Relaxed structures from a DFT study of the gas-phase oxidative addition Ir(acac) + CH3CH2I → Ir(C2H5)(acac)I; acac: acetylacetonate

They can include metastable forms and fragments. Learned potentials proposed many of the starting structures.

A free molecule (5 C, 7 H, 1 Ir and 2 O atoms, singlet), relaxed in ωB97X-D3(BJ):
15
pbc="F F F"
Ir 1.534 0.795 -2.234
C -2.356 -0.056 -1.016
H -2.757 -0.353 -0.038
H -2.84 0.879 -1.337
H -2.605 -0.829 -1.759
C -0.863 0.139 -0.977
O -0.355 0.503 -2.1
C -0.147 -0.075 0.214
H -0.739 -0.383 1.076
C 1.236 0.056 0.434
C 1.822 -0.22 1.794
H 2.36 0.672 2.15
H 1.051 -0.494 2.526
H 2.554 -1.039 1.716
O 2.104 0.405 -0.447

A free molecule (7 C, 12 H, 1 I, 1 Ir and 2 O atoms, singlet), relaxed in ωB97X-D3(BJ):
23
pbc="F F F"
Ir 1.464 -0.418 -0.364
C 0.943 -2.083 -1.348
H -0.113 -2.35 -1.213
H 1.27 -2.112 -2.394
C 1.888 -2.611 -0.337
H 2.835 -3.005 -0.728
H 1.446 -3.233 0.453
H 2.357 -1.711 0.359
C -0.542 3.306 -0.817
H -0.577 3.299 -1.917
H -1.473 3.731 -0.419
H 0.309 3.94 -0.524
C -0.295 1.904 -0.328
O 0.8 1.397 -0.779
C -1.212 1.288 0.526
H -2.1 1.861 0.793
C -1.077 0.008 1.104
C -2.144 -0.504 2.039
H -2.966 0.212 2.169
H -2.543 -1.452 1.645
H -1.69 -0.721 3.017
O -0.103 -0.784 0.92
I 3.524 0.037 -1.854
